Relaxed structures from a DFT study of gaseous GeH2(OH)2; name: dihydroxygermane

They can include metastable forms and fragments. An ion may have rearranged or come apart. Learned potentials proposed many of the starting structures.

The neutral form of GeH2(OH)2 (1 Ge, 4 H and 2 O atoms, singlet), relaxed in ωB97X-D3(BJ):
7
pbc="F F F"
Ge 0.112 -0.114 -0.485
H 1.325 0.481 -1.202
H -0.745 -1.075 -1.311
O 0.806 -0.913 0.943
H 0.148 -1.367 1.477
O -1.031 1.146 0.031
H -0.615 1.842 0.546

The cation of GeH2(OH)2 (1 Ge, 4 H and 2 O atoms, charge +1, doublet), relaxed in ωB97X-D3(BJ):
7
pbc="F F F"
Ge 0.218 -0.243 -0.706
H 1.489 0.356 -1.261
H -0.679 -1.259 -1.374
O 0.481 -0.533 1.084
H -0.222 -1.018 1.555
O -0.863 0.961 0.153
H -0.424 1.736 0.549

The anion of GeH2(OH)2 (1 Ge, 4 H and 2 O atoms, charge -1, doublet), relaxed in ωB97X-D3(BJ):
7
pbc="F F F"
Ge -0.064 -0.177 -0.017
H -1.064 -1.243 0.527
H 0.713 -0.91 -1.179
O 1.142 -0.398 1.467
H 1.745 0.35 1.423
O -1.431 0.767 -0.99
H -1.041 1.612 -1.231
